Relaxed surfaces of MoSiB (Cmcm)

Miller indices refer to the conventional cell with roughly a = 3.2 Å, b = 12.8 Å, c = 3.1 Å. A slab's termination, or an adsorbate's site, needn't be the most stable one. Unless it was free, the lattice is the bulk crystal's, which may come from another functional.

A (150) slab (12 B, 12 Mo and 12 Si atoms), relaxed in r2SCAN:
36
Lattice="3.1441 0 0 0 10.2757 0 0 0 25.3782" pbc="T T F"
B 2.358 5.529 7.382
B 0.786 6.187 7.366
Si 2.358 1.691 7.491
Si 0.786 9.931 7.478
Mo 0.786 3.906 7.734
Mo 2.358 7.816 7.801
B 0.786 8.604 9.307
Si 0.786 2.111 9.508
Si 2.358 4.167 9.626
Mo 2.358 0.086 9.681
Mo 0.786 6.248 9.744
B 2.358 8 9.986
B 0.786 0.758 11.317
Si 0.786 4.553 11.65
Mo 2.358 2.507 11.682
Si 2.358 6.593 11.694
Mo 0.786 8.682 11.691
B 2.358 0.173 11.988
B 0.786 3.161 13.391
Mo 0.786 0.827 13.696
Mo 2.358 4.927 13.688
Si 0.786 7.016 13.684
Si 2.358 9.056 13.729
B 2.358 2.576 14.061
B 0.786 5.609 15.392
Mo 2.358 7.361 15.634
Mo 0.786 3.247 15.697
Si 0.786 9.442 15.752
Si 2.358 1.222 15.87
B 2.358 5.005 16.072
Mo 0.786 5.793 17.577
Mo 2.358 9.703 17.645
Si 0.786 1.643 17.887
Si 2.358 3.678 17.901
B 2.358 7.422 18.013
B 0.786 8.08 17.996

A (130) slab (10 B, 10 Mo and 10 Si atoms), relaxed in r2SCAN:
30
Lattice="3.1441 0 0 0 8.1438 0 0 0 26.8279" pbc="T T F"
Si 2.358 0.437 7.248
Mo 0.786 2.461 7.909
B 2.358 4.179 7.968
B 0.786 4.804 8.072
Mo 2.358 6.36 8.863
Si 0.786 0.255 9.199
Si 2.358 2.268 9.791
Mo 0.786 4.285 10.416
B 0.786 6.641 10.569
B 2.358 5.911 11.075
Mo 2.358 0.145 11.381
Si 0.786 2.147 11.846
Si 2.358 4.113 12.389
Mo 0.786 6.14 12.906
B 0.786 0.357 13.16
B 2.358 7.774 13.668
Mo 2.358 1.991 13.922
Si 0.786 4.017 14.439
Si 2.358 5.984 14.982
Mo 0.786 7.985 15.447
B 0.786 2.219 15.753
B 2.358 1.49 16.259
Mo 2.358 3.845 16.412
Si 0.786 5.863 17.037
Si 2.358 7.876 17.629
Mo 0.786 1.771 17.965
B 2.358 3.326 18.756
B 0.786 3.951 18.86
Mo 2.358 5.669 18.919
Si 0.786 7.694 19.58

A (170) slab (14 B, 14 Mo and 14 Si atoms), relaxed in r2SCAN:
42
Lattice="3.1441 0 0 0 12.8256 0 0 0 25.6795" pbc="T T F"
Si 0.786 10.549 7.329
B 0.786 6.859 7.682
B 2.358 6.218 7.797
Mo 2.358 8.519 7.876
Mo 0.786 4.681 8.408
Si 2.358 2.492 8.521
Si 0.786 0.546 8.768
B 0.786 9.554 9.238
Mo 2.358 11.333 9.347
Mo 0.786 7.295 10.024
B 2.358 9.05 9.996
Si 2.358 5.229 10.237
Si 0.786 3.201 10.453
B 0.786 12.293 10.797
Mo 2.358 1.233 10.926
Mo 0.786 10.025 11.55
B 2.358 11.815 11.59
Si 2.358 7.949 11.891
Si 0.786 5.93 12.166
B 0.786 2.15 12.472
Mo 2.358 3.93 12.527
B 2.358 1.668 13.208
Mo 0.786 12.715 13.153
Si 2.358 10.714 13.514
Si 0.786 8.695 13.788
B 0.786 4.83 14.089
Mo 2.358 6.619 14.13
Mo 0.786 2.586 14.753
B 2.358 4.352 14.883
Si 2.358 0.618 15.227
Si 0.786 11.415 15.442
B 0.786 7.594 15.683
Mo 2.358 9.35 15.656
Mo 0.786 5.312 16.332
B 2.358 7.09 16.441
Si 2.358 3.273 16.911
Si 0.786 1.327 17.159
Mo 2.358 11.964 17.272
Mo 0.786 8.125 17.804
B 0.786 10.427 17.882
B 2.358 9.786 17.998
Si 2.358 6.095 18.35

A (150) slab (10 B, 10 Mo and 10 Si atoms), relaxed in RPBE:
30
Lattice="3.1677 0 0 0 10.3749 0 0 0 23.4282" pbc="T T F"
B 2.376 5.599 7.395
B 0.792 6.255 7.369
Si 2.376 1.726 7.493
Si 0.792 10.028 7.482
Mo 0.792 3.957 7.733
Mo 2.376 7.896 7.81
B 0.792 8.69 9.337
Si 0.792 2.139 9.538
Si 2.376 4.216 9.648
Mo 2.376 0.088 9.701
Mo 0.792 6.32 9.744
B 2.376 8.091 10.019
B 0.792 0.766 11.39
Mo 2.376 2.525 11.705
Si 0.792 4.62 11.687
Si 2.376 6.686 11.741
Mo 0.792 8.781 11.723
B 2.376 0.165 12.039
B 0.792 3.215 13.409
Mo 0.792 0.844 13.727
Mo 2.376 4.986 13.684
Si 0.792 7.09 13.78
Si 2.376 9.167 13.89
B 2.376 2.617 14.091
Mo 0.792 3.41 15.618
Mo 2.376 7.349 15.695
Si 2.376 1.278 15.946
Si 0.792 9.58 15.935
B 0.792 5.708 16.033
B 2.376 5.051 16.059

A (150) slab with H added as an adsorbate (20 B, 1 H, 20 Mo and 20 Si atoms), relaxed in RPBE with the first 34 atoms held:
61
Lattice="6.3354 0 0 0 10.3749 0 0 0 23.4282" pbc="T T F"
B 2.376 5.599 6.145
B 5.543 5.599 6.145
B 0.792 6.255 6.119
B 3.96 6.255 6.119
Si 2.376 1.726 6.243
Si 5.543 1.726 6.243
Si 0.792 10.028 6.232
Si 3.96 10.028 6.232
Mo 0.792 3.957 6.483
Mo 3.96 3.957 6.483
Mo 2.376 7.896 6.56
Mo 5.543 7.896 6.56
B 0.792 8.69 8.087
B 3.96 8.69 8.087
Si 0.792 2.139 8.288
Si 3.96 2.139 8.288
Si 2.376 4.216 8.398
Si 5.543 4.216 8.398
Mo 2.376 0.088 8.451
Mo 5.543 0.088 8.451
Mo 0.792 6.32 8.494
Mo 3.96 6.32 8.494
B 2.376 8.091 8.769
B 5.543 8.091 8.769
B 0.792 0.766 10.14
B 3.96 0.766 10.14
Si 0.792 4.62 10.437
Si 3.96 4.62 10.437
Mo 2.376 2.525 10.455
Mo 5.543 2.525 10.455
Si 2.376 6.686 10.491
Si 5.543 6.686 10.491
Mo 0.792 8.781 10.473
Mo 3.96 8.781 10.473
B 2.369 0.171 10.785
B 5.55 0.171 10.785
B 3.96 3.222 12.146
B 0.792 3.203 12.169
Mo 3.96 0.845 12.446
Mo 2.369 4.985 12.43
Mo 5.55 4.985 12.43
Si 0.792 7.086 12.53
Si 3.96 7.075 12.52
Mo 0.792 0.814 12.577
Si 2.402 9.153 12.623
Si 5.517 9.153 12.623
B 2.373 2.621 12.836
B 5.546 2.621 12.836
Mo 0.792 3.411 14.384
Mo 3.96 3.423 14.355
Mo 2.386 7.343 14.444
Mo 5.533 7.343 14.444
Si 2.46 1.304 14.67
Si 5.459 1.304 14.67
Si 0.792 9.483 14.696
Si 3.96 9.593 14.681
B 2.373 5.048 14.803
B 5.546 5.048 14.803
B 0.792 5.712 14.783
B 3.96 5.701 14.791
H 0.792 10.151 16.062

A (150) slab with H added as an adsorbate (20 B, 1 H, 20 Mo and 20 Si atoms), relaxed in RPBE with the first 34 atoms held:
61
Lattice="6.3354 0 0 0 10.3749 0 0 0 23.4282" pbc="T T F"
B 2.376 5.599 6.145
B 5.543 5.599 6.145
B 0.792 6.255 6.119
B 3.96 6.255 6.119
Si 2.376 1.726 6.243
Si 5.543 1.726 6.243
Si 0.792 10.028 6.232
Si 3.96 10.028 6.232
Mo 0.792 3.957 6.483
Mo 3.96 3.957 6.483
Mo 2.376 7.896 6.56
Mo 5.543 7.896 6.56
B 0.792 8.69 8.087
B 3.96 8.69 8.087
Si 0.792 2.139 8.288
Si 3.96 2.139 8.288
Si 2.376 4.216 8.398
Si 5.543 4.216 8.398
Mo 2.376 0.088 8.451
Mo 5.543 0.088 8.451
Mo 0.792 6.32 8.494
Mo 3.96 6.32 8.494
B 2.376 8.091 8.769
B 5.543 8.091 8.769
B 0.792 0.766 10.14
B 3.96 0.766 10.14
Si 0.792 4.62 10.437
Si 3.96 4.62 10.437
Mo 2.376 2.525 10.455
Mo 5.543 2.525 10.455
Si 2.376 6.686 10.491
Si 5.543 6.686 10.491
Mo 0.792 8.781 10.473
Mo 3.96 8.781 10.473
B 2.377 0.166 10.793
B 5.542 0.166 10.793
B 0.792 3.226 12.162
B 3.96 3.205 12.161
Mo 2.384 4.988 12.426
Mo 5.535 4.988 12.426
Mo 0.792 0.845 12.478
Mo 3.96 0.833 12.487
Si 0.792 7.062 12.547
Si 3.96 7.088 12.532
Si 2.369 9.151 12.626
Si 5.55 9.151 12.626
B 2.378 2.629 12.846
B 5.541 2.629 12.846
Mo 0.792 3.443 14.365
Mo 3.96 3.413 14.363
Mo 2.371 7.347 14.451
Mo 5.548 7.347 14.451
Si 2.352 1.314 14.699
Si 5.568 1.314 14.699
B 3.96 5.691 14.716
Si 3.96 9.523 14.652
Si 0.792 9.607 14.662
B 2.345 5.079 14.773
B 5.574 5.079 14.773
B 0.792 5.736 15.364
H 0.792 5.913 16.58

A (150) slab with H added as an adsorbate (20 B, 1 H, 20 Mo and 20 Si atoms), relaxed in RPBE with the first 34 atoms held:
61
Lattice="6.3354 0 0 0 10.3749 0 0 0 23.4282" pbc="T T F"
B 2.376 5.599 6.145
B 5.543 5.599 6.145
B 0.792 6.255 6.119
B 3.96 6.255 6.119
Si 2.376 1.726 6.243
Si 5.543 1.726 6.243
Si 0.792 10.028 6.232
Si 3.96 10.028 6.232
Mo 0.792 3.957 6.483
Mo 3.96 3.957 6.483
Mo 2.376 7.896 6.56
Mo 5.543 7.896 6.56
B 0.792 8.69 8.087
B 3.96 8.69 8.087
Si 0.792 2.139 8.288
Si 3.96 2.139 8.288
Si 2.376 4.216 8.398
Si 5.543 4.216 8.398
Mo 2.376 0.088 8.451
Mo 5.543 0.088 8.451
Mo 0.792 6.32 8.494
Mo 3.96 6.32 8.494
B 2.376 8.091 8.769
B 5.543 8.091 8.769
B 0.792 0.766 10.14
B 3.96 0.766 10.14
Si 0.792 4.62 10.437
Si 3.96 4.62 10.437
Mo 2.376 2.525 10.455
Mo 5.543 2.525 10.455
Si 2.376 6.686 10.491
Si 5.543 6.686 10.491
Mo 0.792 8.781 10.473
Mo 3.96 8.781 10.473
B 2.376 0.163 10.789
B 5.543 0.164 10.792
B 0.793 3.208 12.158
B 3.959 3.208 12.158
Mo 2.376 4.982 12.44
Mo 5.544 4.987 12.432
Mo 0.802 0.838 12.472
Mo 3.95 0.838 12.473
Si 0.787 7.089 12.538
Si 3.965 7.089 12.538
Si 2.376 9.147 12.642
Si 5.543 9.168 12.65
B 2.376 2.607 12.844
B 5.543 2.613 12.836
Mo 0.789 3.395 14.363
Mo 3.962 3.395 14.363
Mo 5.543 7.342 14.445
Mo 2.376 7.342 14.491
Si 2.376 1.26 14.714
Si 5.543 1.263 14.687
Si 0.815 9.573 14.699
Si 3.936 9.572 14.699
B 2.376 5.045 14.824
B 5.544 5.037 14.801
B 0.796 5.693 14.776
B 3.956 5.692 14.776
H 2.378 7.852 16.167

A (150) slab with CO added as an adsorbate (20 B, 1 C, 20 Mo, 1 O and 20 Si atoms), relaxed in RPBE with the first 34 atoms held:
62
Lattice="6.3354 0 0 0 10.3749 0 0 0 23.4282" pbc="T T F"
B 2.376 5.599 6.145
B 5.543 5.599 6.145
B 0.792 6.255 6.119
B 3.96 6.255 6.119
Si 2.376 1.726 6.243
Si 5.543 1.726 6.243
Si 0.792 10.028 6.232
Si 3.96 10.028 6.232
Mo 0.792 3.957 6.483
Mo 3.96 3.957 6.483
Mo 2.376 7.896 6.56
Mo 5.543 7.896 6.56
B 0.792 8.69 8.087
B 3.96 8.69 8.087
Si 0.792 2.139 8.288
Si 3.96 2.139 8.288
Si 2.376 4.216 8.398
Si 5.543 4.216 8.398
Mo 2.376 0.088 8.451
Mo 5.543 0.088 8.451
Mo 0.792 6.32 8.494
Mo 3.96 6.32 8.494
B 2.376 8.091 8.769
B 5.543 8.091 8.769
B 0.792 0.766 10.14
B 3.96 0.766 10.14
Si 0.792 4.62 10.437
Si 3.96 4.62 10.437
Mo 2.376 2.525 10.455
Mo 5.543 2.525 10.455
Si 2.376 6.686 10.491
Si 5.543 6.686 10.491
Mo 0.792 8.781 10.473
Mo 3.96 8.781 10.473
B 2.373 0.168 10.791
B 5.546 0.168 10.791
B 0.792 3.196 12.122
B 3.96 3.226 12.163
Mo 2.356 4.974 12.443
Mo 5.563 4.974 12.443
Mo 3.96 0.847 12.458
Mo 0.792 0.86 12.502
Si 0.792 7.094 12.526
Si 3.96 7.089 12.535
Si 2.372 9.167 12.633
Si 5.547 9.167 12.634
B 2.365 2.621 12.852
B 5.554 2.621 12.852
Mo 3.96 3.405 14.361
Mo 2.381 7.357 14.439
Mo 5.538 7.357 14.439
Mo 0.792 3.403 14.48
Si 2.471 1.261 14.699
Si 5.448 1.261 14.699
B 0.792 5.725 14.664
Si 0.792 9.57 14.701
Si 3.96 9.57 14.665
B 2.38 5.066 14.802
B 5.539 5.066 14.803
B 3.96 5.709 14.838
C 0.792 3.044 16.5
O 0.791 2.881 17.647
